Relaxed structures: I4mm Pb2ZrTiO6(110) [perovskite (100)] on I4/mmm XeF2(101)

2 cells of Pb2ZrTiO6(110) on 4 of XeF2(101), with [1-10] along [10-1]; the film is strained by +1.3% and −0.7% in the plane and +0.1% along its normal. The learned potential PET-MAD placed the film on the substrate, for up to three pairs of terminations. DFT then relaxed up to 6 Å on each side of the interface, with the rest of the substrate held and the rest of the film rigid, and the same atoms of each slab alone.

The interface (48 F, 60 O, 20 Pb, 10 Ti, 24 Xe and 10 Zr atoms), relaxed in r2SCAN+rVV10:
172
Lattice="0 8.1428 0 -8.2253 0 0 0 0 53.76" pbc="T T F"
F -6.194 3.409 6.689
F -2.081 3.409 6.689
F -4.137 7.48 6.689
F -0.025 7.48 6.689
Xe -6.19 1.685 7.746
Xe -2.077 1.685 7.746
Xe -4.133 5.757 7.746
Xe -0.021 5.757 7.746
F -4.128 4.013 8.788
F -0.015 4.013 8.788
F -6.184 8.084 8.788
F -2.071 8.084 8.788
F -4.119 1.534 10.304
F -0.006 1.534 10.304
F -6.175 5.605 10.304
F -2.062 5.605 10.304
Xe -6.174 3.882 11.376
Xe -2.061 3.882 11.376
Xe -4.117 7.954 11.376
Xe -0.005 7.954 11.376
F -6.169 2.16 12.44
F -2.056 2.16 12.44
F -4.113 6.231 12.44
F 0 6.231 12.44
F -4.113 3.657 13.946
F 0 3.657 13.946
F -6.169 7.728 13.946
F -2.056 7.728 13.946
Xe -4.113 1.911 14.968
Xe 0 1.911 14.968
Xe -6.169 5.983 14.968
Xe -2.056 5.983 14.968
F -4.113 0.166 15.989
F 0 0.166 15.989
F -6.169 4.237 15.989
F -2.056 4.237 15.989
F -6.169 1.663 17.496
F -2.056 1.663 17.496
F -4.113 5.734 17.496
F 0 5.734 17.496
Xe -4.113 3.989 18.517
Xe 0 3.989 18.517
Xe -6.169 8.06 18.517
Xe -2.056 8.06 18.517
F -4.113 2.243 19.539
F 0 2.243 19.539
F -6.169 6.314 19.539
F -2.056 6.314 19.539
F -6.169 3.74 21.045
F -2.056 3.74 21.045
F -4.113 7.811 21.045
F 0 7.811 21.045
Xe -6.158 2.018 22.091
Xe -2.035 2.017 22.089
Xe -4.153 6.094 22.098
Xe -0.043 6.081 22.081
F -6.133 0.284 23.115
F -2.02 0.295 23.133
F -0.102 4.342 23.094
F -4.194 4.378 23.151
F -3.796 1.913 24.678
F -7.847 1.812 24.788
F -2.475 5.992 24.762
F -6.839 5.865 24.875
Xe -4.229 0.29 25.753
Xe -2.086 4.343 25.809
Xe -0.116 0.191 25.878
Xe -6.209 4.292 25.952
F -1.573 2.605 26.797
F -4.789 6.716 26.767
F -5.389 2.683 26.914
F -0.715 6.649 26.884
O -1.108 0.449 28.778
O -5.231 0.644 28.774
O -7.251 2.7 28.937
Zr -1.036 2.475 29.046
O -3.271 2.67 29.048
O -3.057 6.583 29.023
Ti -5.15 2.463 29.102
O -5.228 4.62 29.072
O -1.115 4.663 29.082
O -7.311 6.61 29.092
Zr -5.107 6.729 29.065
Ti -1.035 6.749 29.129
Pb -7.19 4.583 30.467
Pb -3.061 4.594 30.507
O -5.32 2.47 30.913
O -1.133 6.833 30.947
O -1.146 2.451 31.021
O -5.218 6.836 31.048
Pb -7.056 0.406 31.21
Pb -2.955 0.583 31.302
O -5.334 0.539 33.032
O -1.217 0.606 33.04
O -7.371 2.553 33.036
Zr -5.12 2.614 33.003
O -3.14 2.552 32.962
Ti -0.968 2.572 33.006
O -1.19 4.543 33.041
Ti -5.085 6.584 33.017
Zr -0.996 6.56 33.023
O -7.235 6.794 32.971
O -3.238 6.761 33.019
O -5.262 4.725 33.055
Pb -6.933 0.383 34.94
O -1.233 2.658 34.949
Pb -2.821 4.455 34.94
O -5.346 6.729 34.949
Pb -2.818 0.385 35.078
O -5.346 2.654 35.074
Pb -6.93 4.457 35.078
O -1.234 6.725 35.074
O -1.243 0.524 37.021
O -5.332 0.634 37.026
Ti -5.078 2.509 37.023
O -3.265 2.646 37.023
Zr -0.98 2.55 37.024
O -7.249 2.711 37.026
O -5.356 4.595 37.021
O -1.22 4.705 37.026
Zr -5.093 6.622 37.024
Ti -0.965 6.58 37.023
O -7.377 6.718 37.023
O -3.137 6.783 37.026
Pb -2.821 0.383 38.962
O -5.346 2.658 38.971
Pb -6.933 4.455 38.962
O -1.233 6.729 38.971
Pb -6.93 0.385 39.1
O -1.234 2.654 39.096
Pb -2.818 4.457 39.1
O -5.346 6.725 39.096
O -5.356 0.524 41.043
O -1.22 0.634 41.048
Ti -0.965 2.509 41.045
O -7.377 2.646 41.046
Zr -5.093 2.55 41.046
O -3.137 2.711 41.048
O -1.243 4.595 41.043
O -5.332 4.705 41.048
Ti -5.078 6.58 41.045
Zr -0.98 6.622 41.046
O -3.265 6.718 41.046
O -7.249 6.783 41.048
Pb -2.958 0.291 43.043
Pb -6.971 0.404 42.952
O -1.189 2.692 42.993
Pb -7.071 4.362 43.043
Pb -2.858 4.476 42.952
O -5.302 6.764 42.993
O -5.379 2.653 43.118
O -1.267 6.725 43.118
O -5.683 0.621 44.977
O -7.312 3.013 45.016
O -1.57 4.692 44.977
O -3.199 7.084 45.016
Ti -5.096 2.513 45.113
Zr -1.068 2.474 45.086
Zr -5.181 6.545 45.086
Ti -0.983 6.585 45.113
O -0.927 0.464 45.182
O -3.261 2.302 45.164
O -5.04 4.535 45.182
O -7.374 6.373 45.164
O -5.537 2.422 46.945
O -1.424 6.493 46.945
Pb -2.982 0.107 46.979
Pb -6.796 0.457 47.019
Pb -7.095 4.178 46.979
Pb -2.683 4.528 47.019
O -0.971 3.022 47.065
O -5.083 7.093 47.065

The strained slab of I4mm Pb2ZrTiO6(110) [perovskite (100)] alone (60 O, 20 Pb, 10 Ti and 10 Zr atoms), relaxed in r2SCAN+rVV10:
100
Lattice="0 8.1428 0 -8.2253 0 0 0 0 32" pbc="T T F"
O -1.157 0.46 6.838
O -5.275 0.67 6.849
O -7.253 2.693 7.05
O -3.283 2.681 7.09
O -7.395 6.619 7.135
O -3.133 6.595 7.078
Ti -5.199 2.475 7.217
Zr -1.072 2.489 7.152
O -5.265 4.635 7.176
O -1.147 4.664 7.197
Zr -5.166 6.769 7.162
Ti -1.085 6.797 7.239
Pb -7.247 4.617 8.517
Pb -3.128 4.617 8.531
O -5.3 2.443 9.014
O -1.189 6.882 9.042
O -1.163 2.422 9.101
O -5.27 6.866 9.118
Pb -7.103 0.46 9.325
Pb -3 0.61 9.392
O -5.368 0.555 11.131
O -1.25 0.621 11.149
O -7.399 2.557 11.121
Zr -5.142 2.637 11.105
O -3.164 2.566 11.067
Ti -1 2.587 11.11
O -1.213 4.554 11.14
Ti -5.121 6.602 11.114
Zr -1.031 6.574 11.117
O -7.272 6.813 11.069
O -3.28 6.775 11.113
O -5.296 4.743 11.156
Pb -6.963 0.398 13.034
O -1.263 2.672 13.044
Pb -2.85 4.469 13.034
O -5.375 6.744 13.044
Pb -2.847 0.4 13.173
O -5.376 2.668 13.169
Pb -6.96 4.471 13.173
O -1.263 6.74 13.169
O -1.273 0.538 15.116
O -5.362 0.648 15.121
Ti -5.107 2.523 15.118
Zr -1.01 2.565 15.118
O -7.279 2.726 15.12
O -3.294 2.661 15.118
O -5.385 4.61 15.116
O -1.249 4.72 15.121
Zr -5.122 6.636 15.118
Ti -0.994 6.595 15.118
O -7.407 6.732 15.118
O -3.166 6.797 15.12
Pb -2.85 0.398 17.057
O -5.375 2.672 17.066
Pb -6.963 4.469 17.057
O -1.263 6.744 17.066
Pb -6.96 0.4 17.195
O -1.263 2.668 17.191
Pb -2.847 4.471 17.195
O -5.376 6.74 17.191
O -5.385 0.538 19.138
O -1.249 0.648 19.143
Ti -0.994 2.523 19.14
Zr -5.122 2.565 19.14
O -7.407 2.661 19.14
O -3.166 2.726 19.142
O -1.273 4.61 19.138
O -5.362 4.72 19.143
Ti -5.107 6.595 19.14
Zr -1.01 6.636 19.14
O -3.294 6.732 19.14
O -7.279 6.797 19.142
Pb -7 0.419 21.047
Pb -2.887 4.49 21.047
Pb -2.987 0.306 21.138
O -1.218 2.707 21.087
Pb -7.1 4.377 21.138
O -5.331 6.778 21.087
O -5.409 2.668 21.212
O -1.296 6.739 21.212
O -5.712 0.636 23.071
O -7.341 3.027 23.11
O -1.6 4.707 23.071
O -3.228 7.099 23.11
Ti -5.125 2.528 23.208
Zr -1.097 2.488 23.18
Zr -5.21 6.56 23.18
Ti -1.012 6.599 23.208
O -0.956 0.479 23.276
O -3.29 2.317 23.258
O -5.069 4.55 23.276
O -7.403 6.388 23.258
O -5.566 2.436 25.039
O -1.454 6.508 25.039
Pb -3.012 0.121 25.074
Pb -6.825 0.471 25.113
Pb -7.124 4.193 25.074
Pb -2.712 4.543 25.113
O -1 3.037 25.159
O -5.113 7.108 25.159

The interface (48 F, 60 O, 20 Pb, 10 Ti, 24 Xe and 10 Zr atoms), relaxed in r2SCAN+rVV10:
172
Lattice="0 8.1428 0 -8.2253 0 0 0 0 53.76" pbc="T T F"
F -6.194 3.409 6.626
F -2.081 3.409 6.626
F -4.137 7.48 6.626
F -0.025 7.48 6.626
Xe -6.19 1.685 7.683
Xe -2.077 1.685 7.683
Xe -4.133 5.757 7.683
Xe -0.021 5.757 7.683
F -4.128 4.013 8.725
F -0.015 4.013 8.725
F -6.184 8.084 8.725
F -2.071 8.084 8.725
F -4.119 1.534 10.241
F -0.006 1.534 10.241
F -6.175 5.605 10.241
F -2.062 5.605 10.241
Xe -6.174 3.882 11.313
Xe -2.061 3.882 11.313
Xe -4.117 7.954 11.313
Xe -0.005 7.954 11.313
F -6.169 2.16 12.377
F -2.056 2.16 12.377
F -4.113 6.231 12.377
F 0 6.231 12.377
F -4.113 3.657 13.883
F 0 3.657 13.883
F -6.169 7.728 13.883
F -2.056 7.728 13.883
Xe -4.113 1.911 14.905
Xe 0 1.911 14.905
Xe -6.169 5.983 14.905
Xe -2.056 5.983 14.905
F -4.113 0.166 15.926
F 0 0.166 15.926
F -6.169 4.237 15.926
F -2.056 4.237 15.926
F -6.169 1.663 17.433
F -2.056 1.663 17.433
F -4.113 5.734 17.433
F 0 5.734 17.433
Xe -4.113 3.989 18.454
Xe 0 3.989 18.454
Xe -6.169 8.06 18.454
Xe -2.056 8.06 18.454
F -4.113 2.243 19.476
F 0 2.243 19.476
F -6.169 6.314 19.476
F -2.056 6.314 19.476
F -6.169 3.74 20.982
F -2.056 3.74 20.982
F -4.113 7.811 20.982
F 0 7.811 20.982
Xe -6.165 2.011 22.021
Xe -2.05 2.017 22.029
Xe -4.113 6.095 22.021
Xe -0.002 6.096 22.03
F -6.169 0.287 23.057
F -2.039 0.299 23.071
F -8.22 4.372 23.073
F -4.117 4.378 23.07
F -8.175 1.824 24.617
F -4.111 1.783 24.59
F -2.065 5.945 24.637
F -6.198 5.963 24.611
Xe -6.15 4.185 25.556
Xe -2.055 4.154 25.561
Xe -8.224 0.105 25.676
Xe -4.128 0.078 25.679
F -2.048 2.337 26.448
F -6.098 2.39 26.496
F -4.151 6.482 26.705
F -0.046 6.495 26.685
O -4.245 0.7 29.066
O -0.102 4.728 29.053
Pb -1.762 6.292 29.069
O -0.561 0.14 29.174
Pb -2.159 1.905 29.213
Pb -5.995 2.176 29.189
O -4.693 4.129 29.175
Pb -6.195 5.912 29.154
O -4.213 6.257 30.92
O -6.509 0.006 30.98
Zr -4.309 0.122 31.043
Ti -0.13 0.179 31.021
O -0.106 2.198 31.003
O -2.395 4.059 30.979
Ti -4.236 4.242 31.022
Zr -0.199 4.216 31.041
O -2.326 0.605 31.137
O -6.434 4.695 31.121
O -0.652 6.427 31.134
O -4.738 2.351 31.194
O -0.4 0.297 33.013
O -4.505 4.407 33.01
O -4.45 0.333 33.135
Pb -2.088 2.032 33.069
O -0.326 4.442 33.134
Pb -6.211 6.102 33.083
Pb -6.102 2.13 33.171
Pb -1.988 6.216 33.165
Ti -4.219 0.172 35.079
Zr -0.121 0.214 35.08
O -2.406 0.31 35.08
O -6.39 0.375 35.081
O -4.497 2.259 35.077
O -0.361 2.369 35.082
Ti -0.106 4.244 35.079
Zr -4.234 4.285 35.08
O -6.518 4.381 35.08
O -2.278 4.446 35.081
O -0.384 6.33 35.077
O -4.473 6.44 35.082
O -4.487 0.321 37.027
Pb -6.074 2.118 37.018
O -0.374 4.393 37.027
Pb -1.962 6.19 37.018
O -0.375 0.318 37.153
Pb -1.959 2.12 37.157
O -4.487 4.389 37.153
Pb -6.071 6.192 37.157
Zr -4.234 0.214 39.102
Ti -0.106 0.172 39.102
O -6.518 0.31 39.102
O -2.278 0.375 39.104
O -0.384 2.259 39.099
O -4.473 2.369 39.104
Ti -4.219 4.244 39.102
Zr -0.121 4.285 39.102
O -6.39 4.446 39.104
O -2.406 4.381 39.102
O -4.497 6.33 39.099
O -0.361 6.44 39.104
O -0.374 0.321 41.049
Pb -1.962 2.118 41.04
O -4.487 4.393 41.049
Pb -6.074 6.19 41.04
O -4.487 0.318 41.175
Pb -6.071 2.12 41.179
O -0.375 4.389 41.175
Pb -1.959 6.192 41.179
Ti -4.213 0.158 43.094
O -2.393 0.248 43.096
Zr -0.138 0.214 43.094
O -4.466 2.253 43.107
O -0.332 2.372 43.076
Ti -0.1 4.229 43.094
O -6.506 4.319 43.096
Zr -4.25 4.286 43.094
O -0.353 6.325 43.107
O -4.444 6.443 43.076
O -6.384 0.394 43.161
O -2.271 4.465 43.161
O -4.395 0.309 45.108
Pb -6.149 2.08 45.071
O -0.283 4.38 45.108
Pb -2.037 6.152 45.071
O -0.303 0.276 45.174
O -4.416 4.348 45.174
Pb -2.131 2.162 45.516
Pb -6.244 6.233 45.516
Ti -0.135 0.177 46.96
Ti -4.248 4.248 46.96
O -6.486 0.24 47.075
Zr -4.244 0.185 47.059
O -2.24 0.302 47.13
O -0.292 2.22 47.135
O -4.356 2.36 47.123
O -2.374 4.311 47.075
Zr -0.132 4.257 47.059
O -6.352 4.374 47.13
O -4.405 6.291 47.135
O -0.244 6.431 47.123

The strained slab of I4mm Pb2ZrTiO6(110) [perovskite (100)] alone (60 O, 20 Pb, 10 Ti and 10 Zr atoms), relaxed in r2SCAN+rVV10:
100
Lattice="0 8.1428 0 -8.2253 0 0 0 0 32" pbc="T T F"
O -4.238 0.74 6.971
Pb -5.954 2.236 7.023
O -0.125 4.812 6.971
Pb -1.842 6.307 7.023
O -0.592 0.129 7.089
Pb -2.145 1.896 7.059
O -4.705 4.201 7.089
Pb -6.258 5.967 7.059
O -0.078 2.235 8.85
O -4.191 6.306 8.85
Zr -4.334 0.176 8.943
Ti -0.145 0.22 8.918
O -2.416 4.071 8.863
Zr -0.221 4.248 8.943
Ti -4.258 4.291 8.917
O -6.528 8.142 8.863
O -2.349 0.702 9.018
O -6.461 4.773 9.018
O -4.824 2.394 9.059
O -0.711 6.465 9.058
O -0.423 0.356 10.91
O -4.536 4.427 10.91
O -4.455 0.401 11.033
Pb -2.123 2.074 10.984
O -0.343 4.472 11.033
Pb -6.235 6.146 10.983
Pb -6.126 2.19 11.075
Pb -2.013 6.261 11.075
Ti -4.236 0.217 12.982
Zr -0.139 0.259 12.982
O -6.408 0.419 12.984
O -2.423 0.354 12.982
O -4.514 2.303 12.98
O -0.378 2.413 12.985
Zr -4.251 4.33 12.982
Ti -0.123 4.288 12.982
O -6.536 4.426 12.982
O -2.295 4.491 12.984
O -0.402 6.375 12.98
O -4.491 6.485 12.985
O -4.504 0.366 14.93
Pb -6.092 2.163 14.921
O -0.392 4.437 14.93
Pb -1.979 6.234 14.921
O -0.392 0.362 15.055
Pb -1.976 2.165 15.059
O -4.505 4.434 15.055
Pb -6.089 6.236 15.059
Ti -0.123 0.217 17.004
Zr -4.251 0.259 17.005
O -6.536 0.354 17.004
O -2.295 0.419 17.006
O -0.402 2.303 17.002
O -4.491 2.413 17.007
Ti -4.236 4.288 17.004
Zr -0.139 4.33 17.005
O -2.423 4.426 17.004
O -6.408 4.491 17.006
O -4.514 6.375 17.002
O -0.378 6.485 17.007
Pb -1.979 2.163 18.943
Pb -6.092 6.234 18.943
O -0.392 0.366 18.952
O -4.504 4.437 18.952
O -4.505 0.362 19.077
Pb -6.089 2.165 19.081
O -0.392 4.434 19.077
Pb -1.976 6.236 19.081
Ti -4.23 0.203 20.997
O -2.411 0.292 20.999
Zr -0.155 0.259 20.997
O -4.483 2.298 21.01
O -0.349 2.417 20.979
Zr -4.268 4.33 20.997
Ti -0.118 4.274 20.997
O -6.523 4.364 20.999
O -0.37 6.369 21.01
O -4.462 6.488 20.979
O -6.401 0.438 21.064
O -2.288 4.51 21.064
O -4.413 0.354 23.011
Pb -6.167 2.125 22.973
O -0.3 4.425 23.011
Pb -2.054 6.196 22.973
O -0.321 0.321 23.077
O -4.433 4.392 23.077
Pb -2.149 2.206 23.418
Pb -6.261 6.278 23.418
Ti -0.153 0.221 24.862
Ti -4.265 4.293 24.862
Zr -4.262 0.23 24.962
O -6.504 0.284 24.978
O -2.257 0.347 25.032
O -0.309 2.264 25.038
O -4.374 2.405 25.025
Zr -0.149 4.301 24.962
O -6.37 4.418 25.032
O -2.391 4.356 24.978
O -4.422 6.336 25.038
O -0.261 6.476 25.025
